Relaxed structures: amorphous SiO2/HfO2 with an oxide layer of 50% Ac and 50% Y

Each slab has the added oxide between SiO2 below and HfO2 above. Learned potentials melted, quenched and relaxed it. DFT then relaxed only its middle, for up to 12 steps.

A slab (Ac4Hf24O108Si24Y4), relaxed in r2SCAN:
164
Lattice="10.5 0 0 0 10.5 0 0 0 29" pbc="T T F"
O 4.819 0.511 5.034
O 2.461 5.691 5.198
O 5.513 8.206 5.186
O 7.657 6.452 5.339
O 1.726 8.403 5.301
O 7.354 10.024 5.302
O 10.147 10.12 5.274
O 2.208 0.648 5.362
O 3.628 3.132 5.388
O 5.112 5.533 5.375
O 10.402 6.494 5.568
Si 5.764 9.775 5.63
Si 3.611 1.467 5.711
Si 3.704 4.766 5.801
Si 6.106 6.777 5.778
Si 1.471 6.856 5.836
Si 1.202 9.896 5.781
Si 8.765 9.824 6.119
Si 8.962 6.721 6.31
O 8.879 8.307 6.715
O 5.441 9.821 7.237
O 8.666 0.412 7.309
O 3.866 1.414 7.311
O 3.632 4.993 7.421
O 1.766 6.825 7.445
O 6.324 6.992 7.384
O 1.096 9.805 7.385
O 8.414 3.063 7.456
O 8.94 5.704 7.59
Si 5.03 0.634 8.128
Si 7.987 1.631 8.105
O 6.371 1.542 8.178
Si 3.048 6.274 8.266
Si 8.961 4.293 8.386
O 4.09 7.516 8.464
O 0.04 3.918 8.747
Si 5.663 7.261 8.819
Si 1.027 10.4 8.874
O 1.158 1.517 9.053
O 10.094 9.903 9.444
O 4.458 0.116 9.569
O 8.561 1.545 9.646
O 7.889 4.346 9.587
O 6.236 8.511 9.642
Si 1.077 3.057 9.706
O 2.363 6.218 9.734
O 2.104 9.563 9.723
O 2.672 3.567 9.81
O 5.903 5.99 9.791
Si 9.189 0.291 10.448
O 5.335 3.598 10.526
Si 6.581 4.681 10.473
Si 3.431 9.792 10.614
O 7.992 9.785 10.871
Si 3.758 3.865 11.018
O 3.721 8.181 11.141
Si 6.615 8.989 11.138
O 0.523 3.078 11.188
Si 2.924 6.717 11.162
O 3.812 5.42 11.586
O 9.995 0.364 11.83
O 3.041 0.229 11.863
O 7.23 4.779 11.944
O 5.605 9.963 11.927
O 1.697 6.829 12.231
O 6.954 7.872 12.245
O 3.47 2.885 12.254
Ac 9.47 8.408 12.594
Y 4.818 1.265 12.899
Ac 1.229 1.713 12.905
Si 7.457 4.731 13.551
Y 5.217 8.428 13.793
O 8.474 6.006 13.901
Si 1.9 6.821 13.902
O 5.927 4.936 14.127
O 8.067 3.373 14.202
O 3.376 7.32 14.236
O 0.601 7.728 14.313
O 4.306 10.31 14.398
O 9.107 9.6 14.46
O 1.314 5.443 14.615
O 4.969 2.422 14.825
O 1.962 1.964 15.17
Si 5.238 3.969 15.275
Hf 9.908 6.165 15.27
O 6.603 8.488 15.519
O 3.99 4.587 16.031
Y 3.596 0.965 16.06
O 7.618 0.922 16.151
Hf 8.33 2.803 16.234
O 9.688 4.471 16.18
Hf 8.234 9.522 16.172
O 6.494 3.889 16.367
Ac 1.669 3.966 16.679
O 9.621 7.49 16.683
O 10.014 2.13 17.281
Ac 5.489 7.687 17.641
O 4.314 10.008 17.713
O 2.234 1.891 17.933
O 1.671 6.342 17.942
O 9.646 9.745 17.896
O 1.694 9.571 18.04
O 7.226 5.933 18.099
O 7.12 9.455 18.113
O 7.49 2.67 18.208
Hf 0.477 7.954 18.204
Hf 5.996 4.286 18.347
Hf 0.484 0.777 18.362
O 4.696 2.726 18.421
Y 5.957 0.857 18.457
O 4.482 5.512 18.702
O 9.537 4.428 19.638
Hf 2.853 6.181 19.64
O 9.544 7.686 19.56
O 4.094 7.899 19.589
Hf 3.155 9.627 19.579
Hf 3.149 2.343 19.705
Hf 8.322 6.064 19.745
Hf 8.345 9.495 19.704
O 9.657 0.942 19.848
Hf 8.64 2.691 19.831
O 4.338 0.712 20.031
O 2.225 4.221 19.997
O 1.742 0.802 20.141
O 1.629 7.873 20.115
O 7.165 0.732 20.202
O 6.948 4.271 20.188
O 7.115 7.824 20.211
O 2.938 2.543 21.806
O 8.19 2.544 21.824
O 2.933 6.042 21.806
O 8.185 6.047 21.824
O 2.939 9.557 21.808
O 8.194 9.553 21.825
O 0.408 2.544 22.011
O 5.664 2.546 22.017
O 0.405 6.043 22.007
O 5.66 6.048 22.01
O 0.411 9.546 22.012
O 5.665 9.549 22.016
Hf 1.525 0.796 22.293
Hf 6.78 0.797 22.31
Hf 1.521 4.294 22.29
Hf 6.775 4.296 22.306
Hf 1.52 7.794 22.289
Hf 6.775 7.797 22.307
Hf 4.185 2.545 23.397
Hf 9.442 2.541 23.407
Hf 4.184 6.045 23.395
Hf 9.439 6.042 23.406
Hf 4.188 9.549 23.395
Hf 9.444 9.544 23.407
O 0.091 0.793 23.828
O 2.894 0.8 23.768
O 5.334 0.796 23.829
O 8.148 0.796 23.786
O 0.087 4.293 23.825
O 2.89 4.297 23.764
O 5.33 4.298 23.825
O 8.144 4.295 23.78
O 0.087 7.79 23.823
O 2.891 7.798 23.758
O 5.33 7.796 23.826
O 8.145 7.796 23.781

A slab (Ac4Hf24O108Si24Y4), relaxed in r2SCAN:
164
Lattice="10.5 0 0 0 10.5 0 0 0 29" pbc="T T F"
O 3.032 5.545 5.097
O 1.016 7.548 5.131
O 3.666 2.724 5.173
O 10.329 9.98 5.322
O 8.821 7.913 5.398
O 6.169 8.656 5.521
O 4.324 0.111 5.558
O 1.853 0.997 5.704
O 9.912 2.078 5.818
O 6.963 6.157 5.761
Si 2.386 6.914 5.778
O 3.54 8.05 5.759
Si 10.304 8.427 5.8
Si 3.625 4.202 5.863
Si 3.38 1.358 6.025
Si 0.332 0.782 6.14
Si 7.364 7.682 6.065
Si 4.714 9.126 6.103
O 7.902 3.769 6.25
O 5.187 4.408 6.23
O 10.488 4.592 6.542
Si 6.7 4.818 6.607
Si 9.413 3.357 6.685
O 2.556 3.998 7.086
O 1.871 6.428 7.262
O 10.494 8.426 7.43
Si 1.29 4.928 7.498
O 3.558 1.579 7.632
O 0.295 0.471 7.744
O 7.48 7.823 7.665
O 4.841 9.188 7.704
O 9.469 2.91 8.246
O 6.757 5.049 8.219
Si 10.331 9.633 8.519
O 4.723 3.605 8.846
Si 4.198 2.097 8.997
O 0.878 4.592 9.01
O 8.787 9.695 8.967
Si 7.744 8.467 9.108
Si 5.127 9.877 9.107
O 5.373 0.973 9.242
Si 10.049 3.773 9.531
Si 5.925 4.494 9.52
O 6.433 9.16 9.752
O 0.677 9.32 9.864
O 3.809 9.479 9.937
O 9.069 5.01 10.019
O 3.093 1.932 10.187
O 6.9 3.433 10.293
O 8.273 7.494 10.297
O 5.33 5.6 10.481
O 10.37 2.824 10.749
Si 8.766 6.152 11.091
Si 1.02 9.423 11.424
Si 3.818 9.233 11.527
O 7.672 1.241 11.608
Si 2.763 1.365 11.642
Si 6.939 2.652 11.709
O 1.296 0.531 11.778
O 2.355 8.582 11.826
O 10.049 6.467 12.037
O 5.016 8.366 12.03
O 3.812 0.242 12.17
O 7.584 5.803 12.195
O 5.561 2.922 12.487
O 10.434 8.932 12.488
Y 9.986 2.176 12.689
O 2.612 2.532 12.7
Ac 7.201 9.581 12.681
O 8.092 3.401 12.794
Ac 4.817 6.021 12.755
Si 10.033 7.523 13.315
Si 7.816 4.846 13.545
O 9.156 0.466 13.712
O 8.568 7.874 13.843
O 5.85 0.571 14.21
Si 2.465 3.179 14.207
O 0.873 3.427 14.25
O 3.423 4.467 14.289
O 6.405 4.904 14.325
O 9.009 5.201 14.51
O 0.592 7.191 14.485
Y 5.351 2.717 14.643
O 5.656 7.951 14.583
O 3.109 2.088 15.275
Ac 1.354 10.245 15.269
Hf 8.317 0.815 15.478
Y 0.379 5.207 15.607
O 3.348 9.179 15.612
Hf 5.289 9.669 15.558
O 7.391 9.609 15.707
O 10.243 1.48 15.847
O 7.166 2.391 15.776
Ac 7.436 7.136 16.143
O 5.12 0.867 17.173
O 9.382 5.923 17.182
O 1.511 3.58 17.35
O 1.543 6.248 17.284
Y 3.304 7.69 17.415
O 5.336 8.63 17.403
O 1.401 8.905 17.449
O 8.528 0.874 17.544
O 1.758 0.993 17.459
O 5.157 3.467 17.459
O 8.938 8.59 17.556
Hf 3.447 2.132 17.731
O 8.714 3.373 17.664
Hf 10.411 2.127 17.806
Hf 6.904 2.237 17.865
Hf 0.005 7.46 18.047
O 6.904 5.804 18.452
O 3.648 5.899 18.712
Hf 1.727 4.836 18.949
Hf 5.266 4.801 19.031
Hf 8.746 4.872 18.964
Hf 5.254 9.948 19
Hf 8.587 9.942 19.045
Hf 1.709 10.159 19.082
O 10.414 0.705 19.215
O 3.532 0.755 19.198
O 6.803 0.755 19.235
O 3.351 3.427 19.399
O 0.005 6.009 19.448
O 3.379 8.736 19.389
O 0.024 3.488 19.466
O 6.933 3.481 19.518
O 6.954 8.77 19.552
O 10.484 8.752 19.598
O 1.692 4.631 21.149
O 5.201 4.631 21.146
O 8.697 4.63 21.149
O 1.695 9.884 21.149
O 5.202 9.886 21.144
O 8.705 9.88 21.153
O 1.696 2.107 21.338
O 5.199 2.11 21.339
O 8.696 2.103 21.338
O 1.7 7.359 21.341
O 5.204 7.361 21.329
O 8.706 7.356 21.341
Hf 3.446 3.227 21.631
Hf 6.95 3.227 21.633
Hf 10.445 3.226 21.631
Hf 3.453 8.478 21.627
Hf 6.956 8.479 21.628
Hf 10.453 8.479 21.638
Hf 1.698 0.642 22.73
Hf 5.2 0.644 22.728
Hf 8.698 0.642 22.734
Hf 1.697 5.893 22.73
Hf 5.199 5.896 22.723
Hf 8.699 5.891 22.731
O 3.447 4.606 23.095
O 6.95 4.605 23.101
O 10.447 4.602 23.101
O 3.454 9.854 23.095
O 6.95 9.855 23.097
O 10.453 9.854 23.11
O 3.447 1.795 23.158
O 6.947 1.796 23.162
O 10.446 1.794 23.159
O 3.453 7.045 23.152
O 6.948 7.046 23.153
O 10.45 7.044 23.166

A slab (Ac4Hf24O108Si24Y4), relaxed in r2SCAN:
164
Lattice="10.5 0 0 0 10.5 0 0 0 30" pbc="T T F"
O 9.397 2.346 5.387
O 0.727 4.237 5.421
O 8.346 4.826 5.394
Si 9.644 3.925 5.789
O 1.41 1.772 5.857
O 10.32 10.194 5.878
O 6.551 6.678 6.001
O 3.377 3.662 6.065
Si 10.37 1.303 6.173
Si 1.814 3.294 6.267
O 2.364 9.515 6.382
Si 7.235 5.285 6.511
O 4.699 8.564 6.606
O 6.019 4.172 6.656
Si 0.819 9.331 6.833
O 4.219 6.012 6.926
Si 4.443 4.417 7.049
Si 5.361 7.169 6.993
O 0.429 7.787 7.161
O 9.6 4.135 7.376
Si 3.451 9.07 7.51
O 9.992 1.498 7.755
O 1.483 3.366 7.865
O 7.773 5.666 8.02
O 2.749 7.837 8.348
O 0.869 9.965 8.333
Si 0.24 4.218 8.495
Si 1.226 7.245 8.51
O 5.928 7.349 8.521
O 4.053 10.207 8.513
O 4.112 3.984 8.573
O 0.948 5.666 8.606
Si 10.428 0.563 9.008
Si 6.989 6.371 9.232
O 8.998 0.002 9.588
O 6.267 10.309 9.82
O 10.213 3.709 9.917
O 0.729 7.783 9.95
Si 4.657 4.399 10.041
Si 4.661 10.153 10.046
O 6.065 5.36 10.123
O 8.127 7.098 10.109
O 0.742 1.321 10.162
Si 7.696 0.033 10.559
O 3.518 5.385 10.707
O 4.342 8.725 10.795
Si 0.451 2.702 10.987
O 4.018 0.736 11.102
O 5.028 3.388 11.195
O 7.574 1.406 11.374
O 1.872 3.389 11.367
Si 0.918 7.421 11.499
Si 8.404 7.768 11.55
O 7.906 9.289 11.599
Si 2.498 4.795 11.861
O 1.302 5.91 11.907
O 9.929 7.687 12.109
O 2.064 8.338 12.191
O 10.056 2.411 12.255
Si 3.716 8.43 12.272
Y 5.656 4.961 12.637
O 7.472 6.877 12.555
Si 4.094 0.838 12.752
Si 7.081 1.889 12.843
O 4.397 7.169 12.995
O 7.251 3.473 13.094
O 5.592 1.308 13.153
O 3.348 4.611 13.23
O 3.952 9.744 13.243
O 3.023 1.574 13.71
O 8 1.146 13.998
O 0.526 4.37 14.126
Hf 9.714 2.909 14.172
Si 7.408 7.139 14.179
O 6.677 8.572 14.491
O 6.353 5.963 14.636
Y 2.365 3.425 14.942
O 8.791 6.859 14.903
Y 4.595 7.338 15.234
O 0.488 1.87 15.283
Ac 0.749 6.67 15.332
Hf 7.183 10.386 15.428
O 2.732 8.157 15.582
O 0.139 9.078 15.607
Ac 2.094 10.461 15.677
O 8.737 3.48 15.835
O 5.538 0.703 16.042
O 3.601 5.289 16.029
O 8.7 0.526 16.545
O 1.027 4.138 16.776
Ac 7.804 5.415 16.835
O 3.115 2.37 16.936
O 7.456 8.878 16.987
Hf 9.502 9.229 17.21
O 5.562 3.878 17.281
Si 4.583 5.194 17.325
O 5.436 6.588 17.35
Y 9.708 2.322 17.367
O 9.998 7.101 17.431
Hf 5.11 1.809 17.625
O 0.383 0.032 18.101
Hf 2.08 3.697 18.292
O 4.309 0.03 18.57
O 6.812 1.306 18.614
O 8.242 3.799 18.655
O 3.717 5.029 18.727
O 0.719 2.563 19.219
O 0.708 5.196 19.229
O 7.87 6.458 19.177
Ac 6.608 8.531 19.17
O 9.07 8.87 19.273
Hf 10.078 6.908 19.436
O 3.909 2.507 19.478
O 0.939 8.217 19.98
Hf 0.328 10.068 20.054
Hf 3.974 0.728 20.333
Hf 7.629 4.763 20.334
Hf 7.53 1.699 20.446
O 6.162 3.237 20.611
Hf 4.326 4.232 20.599
Hf 0.291 3.893 20.738
O 2.125 0.283 20.883
O 9.178 0.473 20.887
O 5.72 5.679 20.891
O 5.878 0.349 20.962
O 8.917 3.164 20.959
O 2.344 4.243 20.995
O 9.44 5.61 21.004
O 0.503 1.875 22.602
O 4.009 1.871 22.6
O 7.509 1.873 22.601
O 0.501 7.127 22.614
O 4.008 7.123 22.612
O 7.51 7.125 22.613
O 0.511 4.6 22.808
O 4.011 4.598 22.804
O 7.513 4.598 22.805
O 0.51 9.847 22.801
O 4.01 9.844 22.797
O 7.511 9.845 22.801
Hf 2.26 0.46 23.083
Hf 5.762 0.459 23.083
Hf 9.26 0.463 23.086
Hf 2.261 5.712 23.097
Hf 5.763 5.711 23.097
Hf 9.26 5.716 23.101
Hf 0.511 3.124 24.189
Hf 4.011 3.122 24.186
Hf 7.512 3.122 24.189
Hf 0.509 8.379 24.196
Hf 4.011 8.378 24.192
Hf 7.511 8.377 24.195
O 2.26 1.83 24.554
O 5.761 1.829 24.555
O 9.259 1.83 24.561
O 2.264 4.27 24.62
O 5.761 4.269 24.619
O 9.262 4.271 24.621
O 2.258 7.083 24.567
O 5.76 7.082 24.569
O 9.258 7.083 24.575
O 2.262 9.525 24.614
O 5.759 9.525 24.615
O 9.261 9.527 24.617

A slab (Ac4Hf24O108Si24Y4), relaxed in r2SCAN:
164
Lattice="10.5 0 0 0 10.5 0 0 0 30" pbc="T T F"
O 9.19 0.723 5.434
O 6.332 1.3 5.414
O 3.861 0.31 5.577
O 1.359 10.039 5.66
O 3.289 8.157 5.84
O 3.444 5.372 5.993
Si 7.74 1.018 6.188
Si 2.856 9.693 6.223
Si 10.483 0.13 6.305
Si 4.929 1.329 6.267
O 4.402 2.863 6.347
Si 3.821 6.833 6.62
O 5.456 6.79 6.637
Si 3.469 4.04 6.943
O 7.414 4.981 6.907
O 1.947 3.514 6.992
O 8.003 7.577 7.003
O 7.447 10.14 6.97
O 9.841 3.925 7.141
O 0.426 1.409 7.175
O 7.867 2.301 7.175
O 9.927 9.384 7.179
Si 6.879 6.454 7.331
Si 0.567 2.962 7.567
Si 8.284 3.799 7.602
Si 8.409 9.022 7.608
O 5.157 0.792 7.801
O 3.045 9.826 7.853
O 3.082 6.84 8.098
O 3.98 4.497 8.448
O 5.314 8.679 8.621
Si 4.472 10.071 8.627
O 6.716 6.516 8.951
O 0.556 2.949 9.185
O 8.104 3.951 9.194
O 8.279 9.181 9.2
Si 3.407 5.793 9.271
Si 5.697 7.498 9.717
O 9.924 5.894 9.787
O 2.075 5.454 10.102
O 4.647 0.055 10.154
O 4.464 6.571 10.235
Si 8.711 4.916 10.361
O 9.013 1.653 10.601
Si 10.328 2.623 10.585
Si 0.754 6.189 10.688
O 0.967 7.811 10.748
Si 7.88 8.983 10.774
O 6.497 8.176 10.92
O 9.684 3.92 11.288
O 7.761 5.565 11.417
O 2.555 10.359 11.419
O 1.034 2.106 11.532
O 0.074 10.176 11.598
O 7.605 10.328 11.647
Si 4.133 0.051 11.674
O 9.009 8.176 11.651
Si 8.099 1.354 11.928
Si 0.076 8.591 11.858
Si 1.299 0.618 12.059
O 6.793 2.258 12.303
O 0.617 5.798 12.265
O 4.363 1.452 12.454
O 4.765 9.42 12.634
O 9.077 1.361 13.246
Y 8.902 5.513 13.294
Si 5.624 1.865 13.443
O 0.519 8.319 13.396
O 1.551 0.661 13.637
Y 1.698 6.387 14.03
O 3.026 8.066 13.965
Si 4.367 8.989 14.178
O 8.421 3.71 14.316
O 6.306 0.743 14.377
O 7.779 6.854 14.402
O 4.855 2.827 14.534
Si 9.198 2.361 14.566
Ac 7.862 9.306 14.77
O 5.514 8.216 14.945
Hf 1.607 9.501 14.889
O 10.483 5.766 15.035
O 3.64 10.214 15.008
Y 2.644 2.115 15.075
O 0.231 2.421 15.152
O 10.204 9.902 15.517
O 8.534 1.51 15.823
O 1.52 7.803 16.134
Ac 6.65 6.309 16.335
O 1.811 0.543 16.436
O 2.436 3.887 16.352
Hf 10.338 0.966 16.739
O 8.831 7.714 16.728
Ac 6.217 1.864 16.753
Hf 10.456 6.703 16.773
O 6.63 9.761 17.034
O 7.351 4.266 17.292
O 0.266 5.133 18.109
O 0.45 2.394 18.333
Hf 2.062 3.724 18.262
O 7.973 1.749 18.415
O 3.714 2.58 18.416
O 4.284 7.522 18.418
Ac 2.298 9.116 18.378
O 10.427 10.289 18.378
Y 8.993 3.732 18.575
Hf 5.798 8.972 18.63
O 7.325 7.452 18.676
O 0.24 7.676 18.694
O 4.472 10.436 18.924
Hf 9.005 8.956 19.155
O 2.371 5.308 19.56
O 7.194 9.833 19.732
O 5.618 5.263 20
O 2.124 0.178 20.129
Hf 3.807 1.486 20.089
O 9.035 5.309 20.095
Hf 0.472 6.309 20.11
Hf 0.418 1.209 20.168
Hf 4.019 6.468 20.164
Hf 7.605 1.194 20.277
Hf 7.263 6.299 20.295
O 5.734 2.089 20.587
O 9.206 2.547 20.633
O 2.076 2.651 20.597
O 2.174 7.62 20.61
O 9.357 10.452 20.558
O 9.193 7.739 20.698
O 5.631 7.798 20.692
O 0.43 1.34 22.306
O 3.927 1.341 22.308
O 7.429 1.34 22.307
O 0.431 6.591 22.31
O 3.928 6.59 22.311
O 7.426 6.592 22.311
O 0.428 3.862 22.499
O 3.928 3.863 22.503
O 7.429 3.863 22.501
O 0.428 9.112 22.501
O 3.931 9.115 22.5
O 7.427 9.112 22.504
Hf 2.178 2.744 22.791
Hf 5.678 2.745 22.791
Hf 9.178 2.744 22.791
Hf 2.179 7.995 22.794
Hf 5.677 7.993 22.797
Hf 9.178 7.994 22.795
Hf 0.429 0.079 23.887
Hf 3.93 0.079 23.889
Hf 7.429 0.078 23.89
Hf 0.429 5.328 23.889
Hf 3.928 5.328 23.892
Hf 7.428 5.328 23.89
O 2.177 1.368 24.264
O 5.679 1.363 24.259
O 9.178 1.364 24.26
O 2.176 4.177 24.318
O 5.679 4.173 24.32
O 9.179 4.175 24.319
O 2.178 6.619 24.267
O 5.675 6.614 24.266
O 9.179 6.615 24.264
O 2.18 9.429 24.317
O 5.678 9.422 24.326
O 9.179 9.425 24.322

A slab (Ac4Hf24O108Si24Y4), relaxed in r2SCAN:
164
Lattice="10.5 0 0 0 10.5 0 0 0 29" pbc="T T F"
O 3.067 4.83 5.073
O 4.667 7.1 5.141
O 5.625 4.54 5.193
O 2.52 8.545 5.268
O 5.421 1.825 5.454
O 1.335 2.779 5.483
O 0.708 10.421 5.525
Si 4.436 5.567 5.587
O 0.04 7.7 5.603
O 4.965 9.688 5.586
O 9.241 5.176 5.713
Si 4.02 8.399 5.877
O 3.071 0.876 5.974
O 7.597 3.036 5.952
Si 1.106 8.886 5.985
Si 1.522 1.25 6.088
Si 5.995 3.208 6.058
Si 2.011 4.146 6.115
Si 4.64 0.647 6.219
Si 10.241 6.297 6.381
O 1.077 5.396 6.569
Si 8.636 4.002 6.683
O 4.352 5.691 7.208
O 9.753 3.099 7.424
O 2.792 3.655 7.468
O 3.855 8.33 7.507
O 1.115 1.322 7.633
O 5.402 3.393 7.582
O 1.316 8.785 7.612
O 5.012 0.699 7.804
O 7.817 4.798 7.839
O 9.558 6.74 7.8
Si 4.153 4.334 8.067
Si 10.461 2.067 8.442
Si 2.661 8.774 8.529
Si 8.626 5.834 8.769
O 2.961 10.217 9.141
Si 4.31 0.603 9.279
O 9.636 0.958 9.265
O 0.789 3.007 9.492
O 3.933 2.098 9.673
O 4.112 4.58 9.66
O 9.733 5.096 9.702
O 2.55 7.69 9.72
O 7.636 6.636 9.794
O 5.172 7.183 10.354
O 5.035 10.494 10.617
Si 10.023 0.27 10.739
Si 3.995 3.322 10.711
O 10.494 9.23 10.707
Si 3.662 7.32 10.888
Si 1.114 2.716 11.037
O 7.939 3.841 11.083
Si 6.62 6.87 11.063
Si 9.367 4.59 11.193
O 0.836 1.161 11.303
O 2.573 3.265 11.491
Y 0.664 7.381 11.481
O 8.806 0.57 11.726
O 5.285 3.261 11.683
O 2.835 6.223 11.686
O 10.499 3.607 11.879
O 3.704 8.593 11.931
O 6.328 5.576 12.01
Si 6.692 3.989 12.137
O 9.486 5.933 12.082
O 7.093 8.022 12.088
Si 4.438 10.059 12.089
O 3.281 0.53 12.679
O 5.644 9.876 13.141
O 7.242 3.529 13.551
O 1.019 7.376 13.552
Si 6.715 8.683 13.58
Y 9.052 0.699 13.798
O 0.773 0.203 14.058
Si 2.383 0.523 14.078
Ac 3.53 6.544 14.123
O 7.987 9.398 14.29
Ac 10.296 5.231 14.361
O 5.976 7.604 14.536
O 2.062 4.638 14.661
O 2.84 1.778 15.003
O 2.995 9.758 14.952
Y 0.838 8.626 15.399
O 6.058 1.02 15.763
O 8.871 1.626 15.756
O 4.555 4.978 15.828
O 9.732 7.056 15.805
Ac 6.515 3.393 15.931
O 2.437 7.342 16.099
Hf 4.258 0.375 16.225
Hf 2.865 3.753 16.252
O 9.079 4.434 16.292
Y 5.738 7.13 16.925
O 4.151 2.362 17.133
O 5.361 9.297 17.092
O 1.095 3.325 17.245
Ac 7.593 10.441 17.334
Hf 9.649 2.628 17.36
Hf 9.051 6.175 17.462
O 0.738 8.784 17.587
O 7.068 5.302 17.652
O 7.818 7.859 17.745
O 2.827 5.079 17.791
O 3.422 0.099 18.014
O 7.633 2.511 18.079
O 0.433 5.989 18.113
Hf 2.096 7.18 18.07
O 10.297 0.937 18.15
O 4.152 7.154 18.477
O 9.529 3.817 19.11
Hf 3.885 1.834 19.154
Hf 1.018 4.365 19.207
Hf 0.714 9.977 19.215
O 5.357 3.436 19.26
Hf 7.303 4.21 19.353
Hf 4.092 5.079 19.445
Hf 4.249 9.242 19.397
O 2.302 8.604 19.558
O 9.24 9.518 19.6
O 2.698 3.371 19.659
O 8.776 6.237 19.742
O 6.044 8.518 19.729
O 5.35 0.607 19.822
Hf 7.897 8.089 19.835
O 2.212 0.769 19.982
O 5.926 5.769 19.99
O 2.219 5.917 19.979
O 0.513 4.566 21.534
O 4.01 4.564 21.535
O 7.51 4.565 21.533
O 0.512 9.816 21.532
O 4.011 9.815 21.533
O 7.512 9.815 21.53
O 0.513 1.843 21.727
O 4.013 1.842 21.727
O 7.512 1.842 21.726
O 0.513 7.093 21.727
O 4.012 7.091 21.73
O 7.513 7.092 21.726
Hf 2.262 0.729 22.017
Hf 5.761 0.729 22.016
Hf 9.262 0.73 22.015
Hf 2.261 5.978 22.019
Hf 5.762 5.978 22.018
Hf 9.263 5.979 22.017
Hf 0.513 3.314 23.116
Hf 4.012 3.314 23.118
Hf 7.512 3.314 23.117
Hf 0.512 8.566 23.117
Hf 4.013 8.565 23.117
Hf 7.513 8.565 23.114
O 2.263 2.167 23.541
O 5.762 2.169 23.541
O 9.262 2.167 23.54
O 2.259 4.609 23.493
O 5.762 4.61 23.492
O 9.262 4.608 23.49
O 2.262 7.418 23.543
O 5.764 7.42 23.54
O 9.262 7.418 23.542
O 2.26 9.86 23.491
O 5.763 9.86 23.49
O 9.261 9.859 23.488

A slab (Ac4Hf24O108Si24Y4), relaxed in r2SCAN:
164
Lattice="10.5 0 0 0 10.5 0 0 0 30" pbc="T T F"
O 4.816 9.271 5.452
O 5.303 1.534 5.579
O 2.946 6.941 5.676
O 7.318 10.379 5.664
O 1.127 8.597 5.766
O 5.71 4.229 5.88
Si 5.718 0.02 6.026
O 1.994 0.681 6.096
O 0.053 6.23 6.243
O 5.503 6.865 6.16
Si 4.252 7.87 6.168
O 3.381 3.003 6.427
O 7.854 5.862 6.378
Si 1.434 7.113 6.361
O 9.991 10.393 6.37
O 0.699 2.908 6.536
Si 5.011 2.874 6.461
Si 1.025 9.971 6.595
Si 8.499 0.38 6.676
O 8.59 2.023 6.653
Si 6.28 5.552 6.667
Si 2.096 2.129 6.852
Si 9.253 5.872 7.211
Si 9.8 2.844 7.383
O 5.594 0.103 7.649
O 3.852 8.416 7.635
O 9.397 4.352 7.749
O 5.571 2.79 8.005
O 1.685 7.072 7.981
O 1.512 9.627 8.125
O 8.112 10.235 8.119
O 6.005 5.307 8.268
O 2.183 1.842 8.456
O 9.069 6.907 8.474
Si 2.499 8.381 8.517
O 10.091 1.973 8.72
Si 6.66 10.375 8.831
Si 5.738 3.947 9.144
Si 0.989 1.932 9.527
O 6.928 1.21 9.806
O 6.311 9.171 9.81
O 4.269 3.839 9.888
Si 9.236 6.995 10.116
O 2.8 8.321 10.071
O 1.024 3.393 10.237
O 6.821 4.043 10.34
O 10.052 8.43 10.449
O 0.858 0.61 10.462
O 9.053 2.969 10.721
O 9.905 5.582 10.712
O 7.756 7.177 10.777
Si 8.109 1.664 10.86
Si 10.269 4.002 11.125
Si 6.522 8.196 11.115
Si 10.321 9.942 11.075
O 8.919 0.296 11.176
O 5.056 7.461 11.219
Si 3.723 3.628 11.426
Si 3.643 8.26 11.46
O 2.746 4.881 11.775
O 3.102 2.207 11.897
Si 6.703 3.829 11.97
O 7.198 2.195 12.14
O 3.743 9.693 12.13
O 5.12 3.769 12.271
O 2.738 7.4 12.516
O 6.759 8.99 12.492
O 0.514 9.835 12.509
O 0.164 3.575 12.636
Ac 5.303 0.716 12.939
Si 2.468 5.849 13.036
O 7.423 4.702 13.067
Y 1.288 1.501 13.167
O 0.925 6.073 13.532
Y 1.128 8.359 14.04
O 3.354 5.478 14.293
O 4.997 2.542 14.544
O 10.067 1.862 14.826
O 2.235 2.839 14.761
Y 0.328 4.233 14.769
O 9.63 8.975 14.786
Ac 7.204 8.138 14.878
O 1.534 10.499 14.873
O 6.12 10.298 15.077
Ac 6.603 4.306 15.409
Si 3.685 2.665 15.472
O 5.673 6.442 15.748
Hf 9.927 0.143 15.776
O 2.554 8.224 15.773
O 9.004 4.937 15.862
O 3.734 1.244 16.299
Y 3.433 6.223 16.299
O 1.056 5.759 16.37
O 4.018 3.894 16.514
Hf 2.639 10.063 16.569
O 8.169 10.448 16.881
Hf 6.049 0.419 16.957
O 8.475 7.634 17.076
Hf 9.842 6.092 17.228
O 4.528 9.461 17.25
O 0.66 10.075 17.314
O 6.101 2.366 17.386
Hf 4.821 3.745 18.439
O 3.459 5.361 18.518
Hf 8.271 8.94 18.613
O 6.395 4.916 18.696
O 2.709 10.485 18.744
O 9.764 4.922 18.825
O 6.455 9.768 18.764
O 10.363 7.626 18.987
Hf 4.449 9.149 19.295
Hf 0.939 9.376 19.261
O 2.578 8.021 19.467
O 9.497 10.245 19.52
O 4.216 2.416 19.681
O 5.018 7.389 19.996
O 7.98 7.426 20.013
O 1.259 2.389 20.111
Ac 9.601 2.38 20.256
Hf 6.481 6.011 20.337
Hf 3.103 6.208 20.261
Hf 2.847 1.253 20.428
Hf 9.816 6.191 20.361
O 1.209 5.515 20.823
O 8.251 4.933 20.943
O 4.705 5.024 20.904
O 4.426 10.297 20.862
O 1.321 10.246 20.955
O 2.949 1.085 22.52
O 6.444 1.082 22.522
O 9.949 1.081 22.526
O 2.951 6.335 22.528
O 6.446 6.332 22.531
O 9.946 6.331 22.53
O 2.943 3.808 22.723
O 6.445 3.807 22.722
O 9.949 3.804 22.721
O 2.945 9.06 22.725
O 6.447 9.054 22.721
O 9.946 9.056 22.717
Hf 1.196 4.92 23.015
Hf 4.695 4.922 23.015
Hf 8.198 4.921 23.013
Hf 1.195 10.171 23.007
Hf 4.697 10.169 23.008
Hf 8.196 10.17 23.007
Hf 2.946 2.332 24.108
Hf 6.444 2.334 24.105
Hf 9.947 2.335 24.108
Hf 2.946 7.585 24.112
Hf 6.447 7.583 24.112
Hf 9.947 7.587 24.11
O 1.204 1.039 24.48
O 4.698 1.039 24.48
O 8.189 1.042 24.478
O 1.194 3.479 24.541
O 4.692 3.479 24.536
O 8.198 3.481 24.533
O 1.202 6.292 24.484
O 4.697 6.289 24.49
O 8.198 6.291 24.486
O 1.192 8.732 24.535
O 4.697 8.729 24.534
O 8.197 8.733 24.534
